Relaxed structures: Pmmn Ag3Sn(001) on P6/mmm BaAg5(10-10)

1 cell of Ag3Sn(001) on 1 of BaAg5(10-10), with [100] along [0001]; the film is strained by −3.3% and −4.7% in the plane and +5.5% along its normal. The learned potential PET-MAD placed the film on the substrate, for up to three pairs of terminations. DFT then relaxed up to 6 Å on each side of the interface, with the rest of the substrate held and the rest of the film rigid, and the same atoms of each slab alone.

The strained slab of Pmmn Ag3Sn(001) alone (18 Ag and 6 Sn atoms), relaxed in r2SCAN+rVV10:
24
Lattice="4.5406 0 0 0 5.8249 0 0 0 28" pbc="T T F"
Sn 2.267 5.775 6.606
Ag 2.267 2.863 6.892
Ag 4.537 1.385 7.684
Ag 4.537 4.34 7.685
Ag 2.267 1.398 9.397
Ag 2.267 4.329 9.398
Ag 4.537 5.776 10.296
Sn 4.537 2.864 10.426
Sn 2.266 5.778 12.126
Ag 2.266 2.866 12.231
Ag 4.536 1.401 13.143
Ag 4.537 4.329 13.146
Ag 2.267 1.418 14.852
Ag 2.266 4.314 14.853
Ag 4.536 5.778 15.767
Sn 4.537 2.865 15.873
Sn 2.264 5.778 17.539
Ag 2.264 2.863 17.685
Ag 4.537 1.417 18.583
Ag 4.537 4.309 18.583
Ag 2.266 1.432 20.314
Ag 2.268 4.297 20.313
Ag 4.536 5.775 21.113
Sn 4.536 2.866 21.347

The interface (33 Ag, 3 Ba and 6 Sn atoms), relaxed in r2SCAN+rVV10:
42
Lattice="4.5406 0 0 0 5.8249 0 0 0 44.8" pbc="T T F"
Ag 4.536 0.002 7.277
Ag 2.267 1.421 8.026
Ag 2.267 4.408 8.025
Ag 4.536 2.915 8.622
Ba 4.534 0 10.467
Ag 2.269 2.914 10.46
Ag 0 2.913 12.131
Ag 2.27 1.456 12.972
Ag 2.27 4.369 12.972
Ag 0 0 13.813
Ag 2.27 0 15.494
Ba 0 2.913 15.494
Ag 4.537 0.03 17.179
Ag 2.265 1.479 18.023
Ag 2.264 4.428 18.051
Ag 4.533 2.928 18.772
Ag 2.258 2.983 20.481
Ba 4.517 0 20.626
Sn 2.244 1.545 22.872
Ag 2.244 4.477 23.017
Ag 4.514 2.99 23.803
Ag 4.513 0.119 24.025
Ag 2.242 2.898 25.532
Ag 2.242 0.01 25.702
Ag 4.512 1.504 26.598
Sn 4.512 4.375 26.592
Sn 2.241 1.482 28.368
Ag 2.241 4.396 28.473
Ag 4.512 0.034 29.389
Ag 4.511 2.931 29.385
Ag 2.241 0.018 31.095
Ag 2.241 2.947 31.095
Ag 4.511 1.482 32.009
Sn 4.511 4.394 32.116
Sn 2.239 1.483 33.781
Ag 2.239 4.393 33.928
Ag 4.512 0.014 34.826
Ag 4.512 2.947 34.826
Ag 2.243 0.002 36.555
Ag 2.24 2.962 36.556
Ag 4.511 1.48 37.355
Sn 4.511 4.395 37.589
